Relaxed structures from a DFT study of one CH4 molecule in amorphous SiO2 with one OH group to six Si (modelled as Si36O75H6)

They can include metastable forms, forms that only their symmetry keeps from distorting, and reference structures, such as a clean host or a free molecule. Many lattices were held, and may come from another functional. Learned potentials proposed many of the starting structures, and made any amorphous part.

A cell of the film with one added CH4 (1 C, 10 H, 75 O and 36 Si atoms), relaxed in r2SCAN+rVV10:
122
Lattice="11.6697 0.0801 -0.1627 0.0801 11.7104 -0.3259 -0.1618 -0.3244 12.2447" pbc="T T T"
O 9.566 11.66 -0.376
O 7.981 6.881 -0.159
Si 1.948 4.441 0.142
Si 1.646 1.324 0.234
O 1.623 8.471 0.177
O 0.066 1.135 0.294
Si 5.269 2.582 0.469
O 9.495 2.508 0.613
O 4.715 1.067 0.723
O 6.864 2.623 0.652
Si 10.28 1.088 0.793
H 6.753 11.074 0.833
Si 8.246 7.039 1.42
O 4.574 3.551 1.546
O 2.279 0.878 1.661
O 2.182 4.735 1.712
O 9.629 6.249 1.782
Si 1.247 8.559 1.755
O 4.093 10.62 1.815
H 8.246 11.131 1.773
C 7.177 11.324 1.803
Si 3.825 0.492 1.975
O 8.478 8.552 1.996
O 0.292 9.847 1.979
O 0.471 7.176 2.117
O 6.95 6.412 2.192
H 6.919 0.66 2.38
O 10.393 0.761 2.368
Si 3.607 4.492 2.44
O 4.348 5.894 2.623
O 5.197 8.361 2.595
H 6.728 10.7 2.573
O 2.574 8.673 2.686
H 0.399 10.426 2.746
Si 10.863 6.7 2.756
Si 4.001 9.405 2.883
Si 5.594 6.837 2.971
O 4.265 1.224 3.324
Si 9.007 8.803 3.526
O 11.285 5.416 3.619
O 10.33 7.888 3.735
O 11.107 2.84 3.837
O 3.318 3.709 3.814
Si 10.769 1.262 3.851
O 9.297 10.327 3.926
Si 3.826 2.305 4.429
O 4.172 9.966 4.402
O 0.442 0.364 4.484
O 7.873 8.296 4.542
Si 10.754 4.234 4.559
O 5.826 6.689 4.572
O 9.578 1.024 4.92
O 9.156 4.335 4.888
Si 8.745 11.443 4.981
O 7.114 0.088 5.111
O 2.627 1.7 5.309
O 5.162 2.559 5.269
Si 6.98 7.37 5.482
Si 1.474 0.656 5.713
H 6.416 -0.081 5.757
O 2.228 10.962 5.842
Si 3.756 10.405 5.902
O 11.514 4.353 5.988
Si 8.34 4.698 6.248
O 7.847 6.223 6.192
O 7.116 3.708 6.528
O 8.994 10.964 6.513
Si 5.573 3.28 6.638
O 6.355 8.329 6.596
O 4.637 -0.084 6.758
O 4.595 4.563 6.809
O 0.662 1.36 6.902
O 3.934 9.185 6.95
O 9.365 4.599 7.511
Si 10.99 4.587 7.499
Si 5.154 8.365 7.663
O 11.208 10.338 7.739
O 5.397 2.209 7.838
O 2.386 5.728 7.843
Si 9.877 11.254 7.827
O 1.129 8.131 7.883
Si 3.975 5.453 8.004
O 11.496 5.973 8.116
O 4.676 6.89 8.059
Si 4.817 0.747 8.171
O 10.184 1.123 8.169
Si -0.02 1.706 8.316
O 11.525 3.374 8.421
Si 1.24 6.642 8.522
Si 0.721 9.486 8.68
O 2.017 10.448 8.757
O 3.412 0.873 8.966
O 5.74 9.046 8.988
O 5.858 -0.059 9.093
H 8.231 5.579 9.07
O 9.114 10.945 9.201
O 4.244 4.573 9.318
O 0.872 1.129 9.51
O 7.413 5.787 9.545
Si 2.171 0.188 9.738
Si 5.83 10.41 9.826
O 1.465 6.825 10.12
O 0.263 9.124 10.196
Si 8.442 11.472 10.567
O 4.483 10.439 10.698
O 7.983 1.355 10.783
O 7.136 10.543 10.767
Si 4.412 4.357 10.889
H -0.04 4.326 11.137
Si 7.254 5.395 11.102
Si 0.582 7.807 11.1
O 4.723 2.783 11.222
O 2.211 0.102 11.35
O 10.815 7.255 11.335
O 8.047 3.991 11.387
O 5.668 5.227 11.428
H 4.406 11.126 11.378
O 3.03 4.79 11.599
H 10.872 6.419 11.826
Si 8.016 2.486 11.961
O 0.331 4.689 11.954
O 1.841 2.528 12.125

A cell of the film with one added CH4 (1 C, 10 H, 75 O and 36 Si atoms), relaxed in r2SCAN+rVV10:
122
Lattice="11.6697 0.0801 -0.1627 0.0801 11.7104 -0.3259 -0.1618 -0.3244 12.2447" pbc="T T T"
O 9.663 11.704 -0.431
O 8.18 6.91 -0.239
Si 2.036 4.474 0.073
O 1.708 8.607 0.124
Si 1.784 1.345 0.196
O 0.216 1.091 0.323
Si 5.425 2.615 0.344
O 7.023 2.644 0.44
O 9.657 2.563 0.468
O 4.921 1.09 0.65
Si 10.392 1.132 0.739
O 4.753 3.585 1.437
Si 8.413 7.058 1.355
O 2.48 0.884 1.592
O 2.344 4.742 1.647
O 9.794 6.282 1.74
Si 1.388 8.632 1.723
O 4.363 10.673 1.764
Si 4.031 0.537 1.91
O 8.623 8.58 1.919
O 0.407 9.89 1.993
O 7.101 6.436 2.091
O 0.665 7.216 2.074
O 10.408 0.863 2.332
Si 3.784 4.524 2.335
O 4.508 5.94 2.498
O 5.374 8.402 2.578
O 2.753 8.764 2.588
H 8.469 2.961 2.743
Si 11.041 6.74 2.696
Si 4.19 9.467 2.832
H 0.495 10.458 2.771
H 7.1 1.823 2.881
Si 5.756 6.86 2.89
H 6.851 3.579 3.096
O 4.447 1.28 3.263
C 7.536 2.745 3.265
Si 9.16 8.815 3.449
O 11.437 5.463 3.585
O 3.546 3.775 3.738
O 10.514 7.948 3.653
Si 10.792 1.329 3.826
O 9.41 10.348 3.83
O 11.104 2.911 3.878
H 7.717 2.628 4.326
O 0.483 0.437 4.428
Si 3.963 2.35 4.361
O 4.3 10.032 4.352
O 5.998 6.666 4.484
O 8.069 8.245 4.478
Si 10.842 4.342 4.565
O 7.234 11.606 4.565
O 9.619 1.027 4.901
O 9.256 4.556 4.904
Si 8.795 11.419 4.889
O 2.692 1.768 5.154
O 5.246 2.55 5.296
Si 7.087 7.418 5.42
H 6.461 0.063 5.545
Si 1.556 0.732 5.621
O 2.328 11.041 5.737
Si 3.859 10.5 5.835
O 11.597 4.462 5.994
Si 8.414 4.81 6.271
O 7.864 6.316 6.293
O 6.398 8.46 6.415
O 9.002 10.97 6.44
O 7.212 3.771 6.506
Si 5.664 3.338 6.625
O 4.724 0.022 6.698
O 0.789 1.427 6.844
O 4.686 4.624 6.755
O 4.017 9.303 6.915
Si 11.069 4.637 7.516
O 9.44 4.684 7.533
Si 5.262 8.466 7.555
O 11.271 10.337 7.599
Si 9.941 11.258 7.721
O 5.483 2.289 7.846
O 2.5 5.783 7.828
O 1.202 8.15 7.815
Si 4.098 5.54 7.947
O 4.791 6.983 7.932
O 10.26 1.119 8.038
Si 4.888 0.82 8.133
Si 0.05 1.725 8.243
O -0.067 5.92 8.33
O 11.576 3.378 8.367
Si 1.347 6.684 8.502
Si 0.783 9.521 8.574
O 2.075 10.478 8.689
O 3.464 0.917 8.896
O 5.914 9.112 8.871
H 8.289 5.522 8.966
O 5.919 0.011 9.063
O 9.239 10.928 9.13
O 4.421 4.704 9.272
O 0.906 1.121 9.453
O 7.567 5.906 9.49
Si 2.23 0.221 9.671
Si 5.939 10.451 9.761
O 1.603 6.939 10.09
O 0.287 9.176 10.097
O 8.186 1.395 10.618
O 4.588 10.388 10.627
O 7.24 10.618 10.709
Si 8.492 -0.201 10.808
Si 4.534 4.418 10.837
Si 7.392 5.436 11.025
H 10.176 7.333 10.973
Si 0.71 7.922 11.042
O 4.823 2.827 11.115
O 8.203 4.037 11.23
O 2.322 0.132 11.28
H 4.475 11.065 11.31
O 5.816 5.254 11.4
O 11.034 7.231 11.404
O 3.137 4.823 11.53
Si 8.193 2.53 11.791
O 0.424 4.612 11.852
H 0.003 5.487 11.903
O 1.946 2.551 12.088

A cell of the film with one added CH4 (1 C, 10 H, 75 O and 36 Si atoms), relaxed in r2SCAN+rVV10:
122
Lattice="11.6697 0.0801 -0.1627 0.0801 11.7104 -0.3259 -0.1618 -0.3244 12.2447" pbc="T T T"
O 9.548 11.516 -0.368
Si 2.007 4.382 -0.095
O 8.138 6.748 -0.064
Si 1.647 1.247 0.21
O 0.076 0.977 0.313
O 1.454 8.588 0.294
Si 5.314 2.522 0.435
H 10.57 4.483 0.434
O 9.466 2.329 0.498
O 6.904 2.535 0.64
O 4.762 1.013 0.726
Si 10.275 0.966 0.79
H 11.602 3.302 1.261
C 11.012 4.208 1.383
O 4.609 3.533 1.465
O 2.243 4.778 1.468
Si 8.195 7.038 1.523
O 2.309 0.819 1.633
O 4.171 10.587 1.81
H 0.015 4.902 1.894
Si 1.147 8.646 1.89
Si 3.851 0.453 1.968
O 8.346 8.606 1.971
H 10.214 4.021 2.088
O 9.525 6.346 2.127
O 0.225 9.953 2.132
O 6.861 6.393 2.182
Si 3.576 4.454 2.312
O 0.403 7.265 2.319
O 10.365 0.868 2.407
O 4.297 5.836 2.651
O 5.135 8.31 2.653
O 2.527 8.743 2.73
Si 3.986 9.405 2.902
H 0.356 10.532 2.897
Si 5.529 6.784 3.009
Si 10.787 6.871 3.011
O 4.253 1.177 3.333
Si 8.847 8.933 3.499
O 3.19 3.623 3.639
O 10.263 8.195 3.803
O 8.925 10.497 3.801
Si 10.743 1.371 3.896
O 11.09 2.953 4.017
O 11.188 5.663 4.001
Si 3.783 2.312 4.373
O 4.154 9.987 4.408
O 0.421 0.453 4.488
O 7.782 8.28 4.505
O 5.798 6.612 4.601
Si 10.707 4.333 4.771
O 9.569 1.071 4.968
Si 8.623 11.569 4.986
O 9.095 4.347 5.052
O 5.124 2.649 5.185
O 7.054 0.448 5.252
O 2.625 1.736 5.329
Si 6.918 7.379 5.49
H 6.282 0.07 5.697
Si 1.45 0.713 5.727
O 2.182 10.997 5.825
Si 3.696 10.41 5.894
O 11.44 4.402 6.212
O 7.801 6.293 6.28
Si 8.252 4.753 6.377
O 8.92 10.894 6.444
O 6.252 8.389 6.533
Si 5.466 3.286 6.614
O 6.991 3.803 6.633
O 4.613 -0.115 6.749
O 4.404 4.509 6.758
O 0.641 1.396 6.929
O 3.822 9.184 6.94
Si 5.062 8.366 7.614
Si 10.886 4.555 7.722
O 9.253 4.655 7.671
O 11.128 10.186 7.67
O 5.294 2.175 7.784
Si 9.809 11.126 7.774
O 4.61 6.869 7.939
Si 3.964 5.409 8.02
O 1.057 7.987 7.967
O 10.131 0.983 8.125
O 2.36 5.603 8.117
Si 4.763 0.708 8.166
Si 11.567 1.706 8.178
O 11.457 5.875 8.433
O 11.34 3.252 8.534
Si 1.212 6.554 8.727
Si 0.628 9.384 8.676
O 1.927 10.338 8.762
O 3.337 0.777 8.935
O 5.657 9.008 8.954
O 5.8 -0.085 9.112
H 8.264 5.399 9.06
O 9.085 10.8 9.175
O 4.559 4.567 9.252
O 0.792 1.005 9.511
Si 2.106 0.086 9.721
O 7.67 5.881 9.66
Si 5.784 10.356 9.819
O 0.102 9.098 10.205
O 1.5 6.925 10.284
Si 8.428 11.334 10.554
O 7.941 1.205 10.721
O 4.452 10.364 10.711
Si 4.583 4.279 10.821
O 7.105 10.425 10.753
Si 7.38 5.319 11.141
H 10.008 7.195 11.078
O 4.852 2.695 11.155
Si 0.523 7.869 11.186
O 2.194 0.005 11.33
O 8.087 3.856 11.302
O 0.517 4.553 11.427
O 3.148 4.67 11.404
H 4.377 11.052 11.388
O 5.792 5.155 11.458
O 10.877 7.092 11.487
H -0.008 5.345 11.633
Si 8.006 2.352 11.877
O 1.859 2.44 12.077

A cell of the film (6 H, 75 O and 36 Si atoms), relaxed in r2SCAN+rVV10:
117
Lattice="11.6697 0.0801 -0.1627 0.0801 11.7104 -0.3259 -0.1618 -0.3244 12.2447" pbc="T T T"
O 9.562 11.657 -0.38
O 8.05 6.899 -0.197
O 2.032 2.815 -0.085
Si 1.933 4.411 0.15
O 1.598 8.519 0.176
O 0.114 1.049 0.349
Si 1.687 1.286 0.251
Si 5.335 2.569 0.489
O 9.558 2.505 0.581
O 4.814 1.04 0.735
O 6.931 2.608 0.689
Si 10.303 1.07 0.795
Si 8.273 7.035 1.401
O 4.624 3.521 1.569
O 2.362 0.807 1.651
O 2.209 4.682 1.729
O 9.656 6.258 1.775
Si 1.271 8.569 1.773
O 4.249 10.612 1.839
Si 3.915 0.474 1.982
O 8.475 8.554 1.975
O 0.296 9.835 2.021
O 6.971 6.384 2.132
O 0.535 7.164 2.137
O 10.355 0.765 2.379
Si 3.637 4.465 2.441
O 4.37 5.877 2.601
O 5.247 8.332 2.622
O 2.628 8.707 2.649
Si 10.897 6.7 2.742
H 0.39 10.413 2.792
Si 4.071 9.398 2.895
Si 5.631 6.796 2.951
O 4.312 1.22 3.337
Si 9.023 8.795 3.501
O 11.277 5.411 3.618
O 10.366 7.908 3.697
O 3.372 3.707 3.836
Si 10.742 1.258 3.862
O 11.095 2.834 3.874
O 9.295 10.325 3.884
Si 3.839 2.288 4.441
O 4.203 9.939 4.423
O 0.411 0.346 4.491
O 5.895 6.611 4.542
O 7.921 8.25 4.532
Si 10.745 4.241 4.574
O 7.067 -0.049 4.909
O 9.542 1.018 4.923
O 9.144 4.331 4.908
Si 8.697 11.426 4.925
O 2.608 1.681 5.276
O 5.155 2.516 5.326
Si 7.006 7.341 5.467
H 6.364 0.08 5.559
Si 1.467 0.631 5.703
O 2.237 10.939 5.817
Si 3.772 10.4 5.911
O 11.5 4.395 6.001
O 7.856 6.216 6.236
Si 8.335 4.686 6.274
O 6.335 8.314 6.54
O 8.889 10.988 6.483
O 7.105 3.701 6.559
Si 5.559 3.272 6.678
O 4.632 -0.07 6.765
O 4.585 4.558 6.836
O 0.673 1.31 6.916
O 3.948 9.202 6.987
O 9.356 4.575 7.541
Si 10.985 4.572 7.526
Si 5.181 8.364 7.656
O 11.117 10.3 7.697
Si 9.803 11.25 7.79
O 5.378 2.207 7.886
O 2.395 5.743 7.87
O 1.072 8.112 7.875
Si 3.983 5.46 8.033
O 10.151 1.105 8.127
O 4.697 6.894 8.072
Si 4.787 0.741 8.192
O 11.491 5.949 8.17
Si -0.044 1.674 8.309
O 11.528 3.336 8.389
Si 1.23 6.635 8.538
Si 0.643 9.474 8.645
O 1.94 10.428 8.747
O 3.358 0.848 8.948
H 8.219 5.364 9.039
O 5.828 9.041 8.959
O 5.807 -0.057 9.142
O 9.059 10.945 9.183
O 4.261 4.587 9.349
O 0.807 1.083 9.53
O 7.511 5.79 9.547
Si 2.122 0.165 9.73
Si 5.826 10.384 9.843
O 1.476 6.867 10.131
O 0.165 9.111 10.168
O 4.463 10.307 10.688
O 7.989 1.365 10.78
O 7.114 10.562 10.807
Si 8.344 -0.229 10.896
Si 4.434 4.362 10.921
H 10.053 7.264 11.044
Si 7.282 5.392 11.095
Si 0.591 7.844 11.096
O 4.791 2.794 11.248
O 2.23 0.073 11.338
O 8.055 3.991 11.397
O 5.695 5.258 11.429
H 4.314 10.992 11.355
O 10.919 7.147 11.455
O 3.047 4.764 11.633
O 0.326 4.537 11.902
Si 8.059 2.486 11.966
H -0.108 5.406 11.956

A cell of the film with one added CH4 (1 C, 10 H, 75 O and 36 Si atoms), relaxed in r2SCAN+rVV10:
122
Lattice="12.0737 -0.1073 0.0112 -0.1102 12.2191 0.2477 0.0128 0.2441 11.6212" pbc="T T T"
O 10.556 4.146 0.232
Si 4.092 4.442 0.222
Si 12.007 3.464 0.319
O 5.661 4.115 0.251
O 5.146 8.575 0.622
O 11.825 1.919 0.703
O 7.693 2.5 0.677
Si 11.216 7.57 0.655
O 2.62 9.25 0.771
O 5.717 0.731 0.944
Si 7.324 0.94 0.9
Si 7.144 4.003 0.868
O 7.748 8.393 0.917
O 10.349 8.801 1.24
O 0.823 4.325 1.459
Si 4.018 9.202 1.578
O 3.471 4.259 1.703
O 3.241 0.679 1.825
H 0.078 5.953 1.826
O 11.788 6.744 1.937
O 10.252 12.149 1.885
Si 4.715 0.039 2.009
Si 11.443 1.055 2.015
Si 8.896 8.761 1.955
O 4.517 10.673 2.025
O 7.941 0.51 2.363
O 7.128 4.456 2.413
O 0.691 0.393 2.49
Si 2.076 4.067 2.496
O 8.533 10.212 2.539
Si 2.113 0.982 2.94
O 3.79 8.286 2.885
Si 9.051 11.692 2.862
O 1.98 2.588 3.114
O 8.916 7.653 3.134
H 0.738 7.811 3.08
O 10.858 2.043 3.165
O 5.261 0.38 3.486
O 1.929 5.154 3.654
O 1.201 8.445 3.66
Si 7.304 3.933 3.931
O 8.811 3.403 4.12
Si 2.734 8.323 4.127
O 6.258 2.736 4.171
O 2.484 0.28 4.332
O 9.619 11.683 4.385
Si 10.26 2.795 4.459
Si 9.489 7.648 4.649
Si 5.688 1.345 4.706
O 10.688 6.585 4.779
O 11.247 4.014 4.853
O 6.989 5.13 4.951
O 10.035 9.13 4.993
O 3.042 9.636 5.014
O 3.02 7.024 5.056
Si 2.257 5.612 5.188
Si 9.539 10.555 5.546
O 6.804 0.589 5.616
O 4.366 1.606 5.611
O 10.135 1.807 5.738
Si 11.351 5.413 5.668
O 8.299 7.291 5.671
O 5.467 10.479 5.675
Si 3.059 0.661 5.788
O 3.213 4.561 5.94
O 0.833 5.8 5.946
O 8.008 10.494 6.037
Si 7.252 6.161 6.162
Si 3.975 10.124 6.219
Si 6.656 11.285 6.406
O 1.897 1.491 6.526
O 5.86 6.859 6.576
H 2.908 4.024 6.682
O 3.381 11.521 6.807
O 10.445 10.887 6.856
O 10.564 5.336 7.078
H 0.314 10.391 7.095
O 4.189 8.939 7.298
Si 10.191 1.929 7.353
O 7.923 5.382 7.423
Si 5.32 7.855 7.733
O 1.037 10.454 7.735
O 11.743 2.16 7.772
Si 1.216 1.848 7.939
H 5.993 2.221 7.936
O 9.304 3.175 7.86
O 9.579 0.593 8.038
Si 9.327 4.789 7.964
O 6.49 11.251 8.036
O 6.653 8.658 8.219
Si 9.936 11.261 8.379
O 2.071 3.109 8.504
O 4.595 6.946 8.846
O 1.325 0.566 8.901
C 6.061 2.626 8.947
H 5.917 3.709 8.916
Si 7.151 10.034 8.901
O 8.757 10.27 8.865
Si 0.726 11.235 9.121
O 2.356 5.627 9.27
H 7.049 2.396 9.352
O 11.188 11.096 9.373
O 9.563 5.214 9.495
H 5.292 2.174 9.576
Si 2.111 4.107 9.77
Si 3.371 6.765 9.865
O 2.627 8.167 10.09
O 1.524 10.544 10.319
O 0.675 3.977 10.507
O 6.708 9.993 10.473
O 6.65 7.35 10.599
O 3.302 3.709 10.808
H 7.09 6.574 10.985
Si 9.63 5.451 11.076
Si 1.797 9.152 11.061
O 7.983 0.308 11.329
O 3.869 6.2 11.312
H 7.399 11.741 11.26
O 10.228 6.918 11.36
O 0.38 8.451 11.379
Si 6.562 8.689 11.479
O 8.122 5.279 11.674

A cell of the film with one added CH4 (1 C, 10 H, 75 O and 36 Si atoms), relaxed in r2SCAN+rVV10:
122
Lattice="12.0737 -0.1073 0.0112 -0.1102 12.2191 0.2477 0.0128 0.2441 11.6212" pbc="T T T"
O 5.667 4.151 0.23
O 10.565 4.166 0.227
Si 4.093 4.457 0.206
Si 12.015 3.481 0.317
O 5.138 8.588 0.602
O 11.833 1.937 0.705
O 7.684 2.526 0.682
Si 11.213 7.594 0.664
O 2.621 9.288 0.769
O 5.698 0.768 0.947
Si 7.306 0.967 0.901
Si 7.141 4.032 0.869
O 7.738 8.417 0.917
O 10.339 8.818 1.253
O 0.829 4.345 1.458
O 10.341 -0.038 1.621
Si 4.023 9.222 1.569
O 3.475 4.245 1.684
O 3.218 0.662 1.822
H 0.082 5.972 1.824
O 11.79 6.761 1.94
Si 4.706 0.054 2.008
Si 11.429 1.075 2.012
Si 8.882 8.782 1.959
O 4.542 10.686 2.019
O 7.922 0.529 2.362
O 7.107 4.485 2.412
O 0.665 0.398 2.499
Si 2.084 4.068 2.488
O 8.521 10.235 2.539
Si 2.095 0.979 2.938
O 3.793 8.301 2.873
Si 9.038 11.717 2.854
O 1.974 2.588 3.102
O 8.895 7.675 3.138
H 0.74 7.824 3.075
O 10.844 2.067 3.157
O 5.246 0.404 3.485
O 1.954 5.153 3.649
O 1.206 8.456 3.655
Si 7.289 3.958 3.929
O 8.797 3.427 4.107
Si 2.74 8.335 4.117
O 6.242 2.763 4.171
O 2.465 0.283 4.332
Si 10.245 2.821 4.45
O 9.62 11.71 4.373
Si 5.671 1.371 4.705
Si 9.472 7.674 4.651
O 11.236 4.039 4.839
O 10.668 6.607 4.781
O 6.985 5.153 4.955
O 3.027 7.035 5.045
O 10.026 9.155 4.987
O 3.049 9.649 5.004
Si 2.258 5.627 5.182
Si 9.54 10.585 5.537
O 6.789 0.615 5.613
O 4.344 1.629 5.6
O 10.115 1.838 5.732
Si 11.342 5.435 5.659
O 8.282 7.323 5.677
O 5.47 10.494 5.67
Si 3.047 0.672 5.783
O 0.825 5.828 5.921
O 3.196 4.582 5.963
O 8.01 10.531 6.031
Si 7.246 6.183 6.167
Si 3.977 10.139 6.211
Si 6.652 11.311 6.401
O 1.884 1.497 6.526
O 5.849 6.868 6.588
H 2.869 4.054 6.704
O 10.447 10.914 6.847
O 3.384 11.536 6.8
O 10.569 5.347 7.076
H 0.31 10.434 7.094
Si 10.178 1.953 7.348
O 4.184 8.956 7.293
O 7.929 5.409 7.424
H 5.245 3.661 7.595
Si 5.314 7.875 7.737
O 1.035 10.5 7.732
O 11.732 2.182 7.759
Si 1.204 1.873 7.933
H 6.562 2.485 7.861
O 9.294 3.196 7.867
O 9.568 0.614 8.027
Si 9.33 4.811 7.965
O 6.487 11.274 8.03
O 6.648 8.681 8.213
C 5.728 3.011 8.33
Si 9.932 11.284 8.369
O 2.057 3.143 8.481
H 5.008 2.282 8.708
O 1.313 0.603 8.912
O 4.588 6.979 8.861
Si 7.149 10.056 8.893
O 8.756 10.289 8.852
Si 0.719 11.27 9.123
H 6.103 3.614 9.159
O 2.348 5.656 9.265
O 11.18 11.125 9.368
O 9.568 5.239 9.496
Si 2.114 4.13 9.755
Si 3.359 6.791 9.87
O 2.612 8.191 10.096
O 1.517 10.575 10.318
O 0.687 3.988 10.507
O 6.71 10.015 10.466
O 6.662 7.37 10.59
O 3.318 3.728 10.776
H 7.1 6.596 10.983
Si 9.637 5.473 11.077
Si 1.79 9.185 11.066
O 7.957 0.337 11.325
O 3.85 6.219 11.317
H 7.378 11.765 11.262
O 10.233 6.94 11.363
O 0.373 8.49 11.393
Si 6.561 8.709 11.469
O 8.132 5.301 11.681

A cell of the film with one added CH4 (1 C, 10 H, 75 O and 36 Si atoms), relaxed in r2SCAN+rVV10:
122
Lattice="12.0737 -0.1073 0.0112 -0.1102 12.2191 0.2477 0.0128 0.2441 11.6212" pbc="T T T"
O 5.656 4.123 0.216
O 10.547 4.141 0.24
Si 4.086 4.454 0.202
Si 12.004 3.471 0.322
O 5.128 8.595 0.601
O 11.841 1.923 0.704
O 7.684 2.508 0.686
Si 11.213 7.579 0.65
O 2.607 9.279 0.783
Si 7.326 0.947 0.924
Si 7.128 4.011 0.863
O 7.726 8.4 0.93
O 5.722 0.739 0.988
O 10.332 8.799 1.238
O 0.82 4.338 1.458
Si 4.012 9.21 1.579
O 3.47 4.248 1.681
O 3.239 0.672 1.838
H 0.085 5.963 1.819
O 11.796 6.756 1.93
O 10.257 12.151 1.869
Si 4.714 0.036 2.035
Si 11.446 1.055 2.011
Si 8.883 8.763 1.96
O 4.524 10.67 2.048
O 7.959 0.52 2.38
O 7.082 4.466 2.406
O 0.687 0.391 2.5
Si 2.079 4.069 2.486
O 8.533 10.218 2.543
Si 2.109 0.984 2.948
O 3.787 8.271 2.871
Si 9.067 11.693 2.86
O 1.974 2.591 3.105
O 8.902 7.656 3.139
H 0.74 7.818 3.074
O 10.849 2.041 3.155
O 5.249 0.378 3.516
O 1.944 5.157 3.644
O 1.203 8.445 3.661
Si 7.292 3.943 3.921
O 8.81 3.432 4.078
Si 2.738 8.318 4.119
O 6.264 2.736 4.18
O 2.478 0.297 4.346
Si 10.244 2.8 4.442
O 9.661 11.674 4.374
Si 5.688 1.351 4.726
Si 9.481 7.644 4.652
O 11.246 4.003 4.848
O 10.667 6.566 4.775
O 6.988 5.136 4.947
O 10.048 9.119 4.992
O 3.061 9.635 4.996
O 3.02 7.023 5.057
Si 2.252 5.613 5.183
Si 9.565 10.551 5.538
O 6.805 0.588 5.625
O 4.367 1.621 5.629
O 10.082 1.817 5.72
Si 11.342 5.402 5.663
O 8.291 7.298 5.68
O 5.495 10.457 5.657
Si 3.067 0.662 5.8
O 3.189 4.553 5.943
O 0.823 5.804 5.931
O 8.032 10.503 6.019
Si 7.249 6.162 6.164
Si 3.998 10.118 6.198
Si 6.673 11.277 6.393
O 1.908 1.471 6.561
O 5.853 6.849 6.583
H 2.875 4.047 6.704
O 3.414 11.515 6.788
O 10.465 10.88 6.854
O 10.561 5.316 7.077
H 0.327 10.46 7.108
Si 10.167 1.928 7.336
O 4.196 8.94 7.287
O 7.92 5.378 7.424
O 11.724 2.173 7.724
Si 5.317 7.852 7.734
O 1.054 10.542 7.743
Si 1.194 1.873 7.942
O 9.28 3.165 7.868
O 9.575 0.584 8.021
Si 9.321 4.78 7.966
O 6.505 11.233 8.02
O 6.656 8.645 8.221
Si 9.939 11.254 8.373
O 2.031 3.161 8.477
H 4.302 1.305 8.611
O 4.58 6.96 8.853
Si 7.16 10.023 8.894
O 8.766 10.254 8.852
O 1.273 0.625 8.953
Si 0.716 11.282 9.145
O 2.325 5.671 9.276
O 11.178 11.097 9.383
C 4.546 0.769 9.531
O 9.56 5.207 9.498
H 4.241 11.924 9.633
H 5.603 0.923 9.751
Si 2.088 4.143 9.756
Si 3.355 6.794 9.872
O 2.626 8.203 10.1
O 1.52 10.583 10.333
H 3.937 1.152 10.351
O 0.663 3.995 10.507
O 6.718 9.995 10.467
O 6.643 7.351 10.607
O 3.295 3.737 10.773
H 7.091 6.582 10.995
Si 9.628 5.449 11.079
Si 1.788 9.186 11.07
O 7.971 0.314 11.346
O 3.853 6.219 11.316
H 7.39 11.743 11.283
O 10.236 6.915 11.356
O 0.37 8.481 11.377
Si 6.554 8.697 11.477
O 8.121 5.285 11.681

A cell of the film with one added CH4 (1 C, 10 H, 75 O and 36 Si atoms), relaxed in r2SCAN+rVV10:
122
Lattice="12.0737 -0.1073 0.0112 -0.1102 12.2191 0.2477 0.0128 0.2441 11.6212" pbc="T T T"
O 5.666 4.117 0.212
O 10.549 4.117 0.227
Si 4.094 4.44 0.196
Si 12.008 3.452 0.324
O 5.122 8.594 0.601
O 11.849 1.901 0.7
O 7.692 2.506 0.693
Si 11.221 7.566 0.67
O 2.616 9.34 0.775
Si 7.327 0.945 0.918
Si 7.14 4.011 0.856
O 7.717 8.381 0.938
O 5.719 0.745 0.981
O 10.321 8.774 1.25
O 0.816 4.319 1.467
Si 4.013 9.226 1.578
O 3.468 4.214 1.669
H 0.084 5.948 1.843
O 3.238 0.661 1.858
O 10.265 12.118 1.858
Si 4.721 0.041 2.041
Si 11.446 1.03 2.003
O 11.793 6.74 1.951
Si 8.872 8.742 1.97
O 4.55 10.673 2.056
O 7.964 0.505 2.369
O 7.088 4.477 2.397
O 0.686 0.38 2.516
Si 2.082 4.055 2.488
O 8.528 10.2 2.549
O 3.764 8.285 2.865
Si 9.069 11.676 2.853
Si 2.107 0.975 2.967
O 10.823 2.011 3.136
O 1.972 2.583 3.121
O 8.883 7.634 3.15
H 0.725 7.836 3.096
O 5.261 0.381 3.519
O 1.966 5.158 3.635
O 1.189 8.475 3.67
Si 7.298 3.951 3.912
O 8.82 3.451 4.066
Si 2.726 8.338 4.122
O 6.281 2.735 4.173
O 2.471 0.293 4.369
Si 10.248 2.8 4.416
O 9.665 11.665 4.368
Si 5.691 1.359 4.728
Si 9.473 7.629 4.658
O 11.279 3.996 4.766
O 10.666 6.558 4.779
O 6.987 5.139 4.944
O 10.04 9.107 4.982
O 3.068 9.65 5.001
O 2.999 7.039 5.056
Si 2.255 5.616 5.176
Si 9.571 10.542 5.533
O 6.797 0.59 5.638
O 4.365 1.643 5.618
Si 11.343 5.368 5.629
O 10.083 1.847 5.716
O 8.297 7.285 5.702
O 5.52 10.438 5.657
Si 3.079 0.667 5.815
O 3.205 4.574 5.945
O 0.819 5.78 5.92
O 8.044 10.513 6.032
Si 7.246 6.15 6.173
Si 4.019 10.122 6.199
Si 6.68 11.278 6.402
O 1.926 1.469 6.592
O 5.852 6.839 6.594
H 2.887 4.055 6.695
O 10.478 10.853 6.848
O 3.473 11.532 6.795
O 10.536 5.203 7.018
H 0.312 10.544 7.104
Si 10.157 1.918 7.334
H 11.312 7.943 7.291
O 4.199 8.938 7.286
O 7.91 5.352 7.429
O 11.717 2.152 7.726
Si 5.318 7.85 7.74
O 1.067 10.767 7.668
O 9.253 3.124 7.91
O 9.561 0.561 7.984
Si 1.196 1.892 7.958
Si 9.309 4.74 7.961
O 6.509 11.23 8.031
H 0.729 8.293 8.212
O 6.659 8.64 8.223
C 11.771 7.839 8.278
Si 9.944 11.241 8.359
O 2.02 3.202 8.456
H 11.759 6.793 8.581
O 4.578 6.967 8.863
Si 7.168 10.016 8.898
O 8.778 10.24 8.854
O 1.292 0.686 9.023
H 11.209 8.43 9.003
Si 0.723 11.349 9.14
O 2.318 5.69 9.296
O 11.186 11.129 9.373
O 9.588 5.208 9.477
Si 2.094 4.154 9.755
Si 3.361 6.8 9.892
O 2.64 8.21 10.131
O 1.513 10.571 10.289
O 0.676 3.987 10.515
O 6.727 9.986 10.472
O 6.637 7.343 10.61
O 3.315 3.733 10.748
H 7.097 6.577 10.991
Si 9.645 5.437 11.064
Si 1.79 9.205 11.076
O 7.967 0.318 11.334
O 3.86 6.211 11.329
H 7.389 11.746 11.271
O 10.265 6.896 11.355
O 0.385 8.497 11.426
Si 6.549 8.688 11.481
O 8.134 5.277 11.662
